Relaxed surfaces of Ba4P2O (P21/c)

Miller indices refer to the conventional cell with roughly a = 9.1 Å, b = 7.5 Å, c = 7.2 Å, beta = 113.3°. A slab's termination, or an adsorbate's site, needn't be the most stable one. Unless it was free, the lattice is the bulk crystal's, which may come from another functional.

A (10-2) slab (24 Ba, 6 O and 12 P atoms), relaxed in r2SCAN:
42
Lattice="7.4793 0 0 0 16.6657 0 0 0 26.3187" pbc="T T F"
Ba 2.269 0.174 8.107
Ba 1.471 8.507 8.107
O 0.267 0.313 9.474
O 3.472 8.646 9.474
P 0.354 6.034 9.735
P 3.386 14.367 9.735
Ba 7.115 2.901 9.826
Ba 4.104 11.234 9.826
P 3.764 2.285 9.853
Ba 3.395 5.353 9.905
P 7.455 10.618 9.853
Ba 0.344 13.686 9.905
Ba 5.767 8.131 10.853
Ba 5.452 16.464 10.853
Ba 1.697 0.262 11.694
Ba 2.042 8.595 11.694
Ba 0.346 5.5 13.107
P 3.566 5.999 13.093
Ba 3.394 13.833 13.107
P 0.173 14.332 13.093
P 7.306 2.312 13.226
Ba 4.085 2.81 13.212
O 0 8.322 13.159
P 3.913 10.644 13.226
Ba 7.134 11.143 13.212
O 3.74 16.654 13.159
Ba 5.437 8.048 14.625
Ba 5.782 16.381 14.625
Ba 2.027 0.179 15.466
Ba 1.713 8.512 15.466
Ba 7.135 2.957 16.413
Ba 4.084 11.29 16.413
Ba 3.375 5.409 16.493
P 0.024 6.025 16.466
Ba 0.365 13.742 16.493
P 3.716 14.358 16.466
P 4.094 2.276 16.583
P 7.125 10.609 16.583
O 4.007 7.997 16.845
O 7.212 16.33 16.845
Ba 6.009 8.136 18.212
Ba 5.21 16.469 18.212

A (100) slab (16 Ba, 4 O and 8 P atoms), relaxed in r2SCAN:
28
Lattice="7.1791 0 0 0 7.4793 0 0 0 30.0053" pbc="T T F"
Ba 0.119 0.458 7.923
Ba 3.708 3.281 7.923
P 3.473 0.212 8.587
P 7.062 3.528 8.587
O 7.175 0.046 10.481
O 3.586 3.693 10.481
Ba 1.614 5.417 10.454
Ba 5.203 5.802 10.454
Ba 1.94 1.701 11.053
Ba 5.529 2.039 11.053
P 0.093 3.905 13.118
P 3.682 7.314 13.118
Ba 3.544 4.185 13.804
Ba 7.133 7.034 13.804
Ba 3.609 0.445 16.201
Ba 0.02 3.294 16.201
P 7.06 0.165 16.887
P 3.47 3.574 16.887
Ba 5.213 5.441 18.952
Ba 1.623 5.778 18.952
O 7.156 3.786 19.524
O 3.567 7.433 19.524
Ba 5.539 1.677 19.551
Ba 1.949 2.063 19.551
P 3.68 3.952 21.419
P 0.091 7.267 21.419
Ba 7.034 4.198 22.082
Ba 3.445 7.021 22.082

A (010) slab (16 Ba, 4 O and 8 P atoms), relaxed in r2SCAN with the first 12 atoms held:
28
Lattice="7.1791 0 0 -3.5632 8.3328 0 0 0 30.4823" pbc="T T F"
Ba 3.631 2.936 12.919
P -0.073 2.262 13.214
O 3.59 0 13.371
P 3.689 6.071 13.529
Ba -0.015 5.397 13.823
Ba 1.671 0.299 15.103
Ba 5.26 0.299 15.379
Ba 3.575 5.397 16.659
P 0.099 6.071 16.954
O 0 0 17.111
P 3.516 2.262 17.268
Ba 0.041 2.936 17.563
Ba 1.389 8.309 8.166
O 3.382 8.105 9.557
Ba 3.619 5.443 9.656
P 0.246 5.951 9.848
P 3.794 2.264 9.877
Ba -0.005 2.861 10.055
Ba -1.595 8.173 11.181
Ba 2 8.076 11.802
Ba -1.589 8.076 18.68
Ba 1.995 8.173 19.301
Ba 3.585 2.861 20.427
P 0.204 2.264 20.605
P 3.836 5.951 20.634
Ba 0.029 5.443 20.826
O -0.208 8.105 20.925
Ba -2.201 8.309 22.316
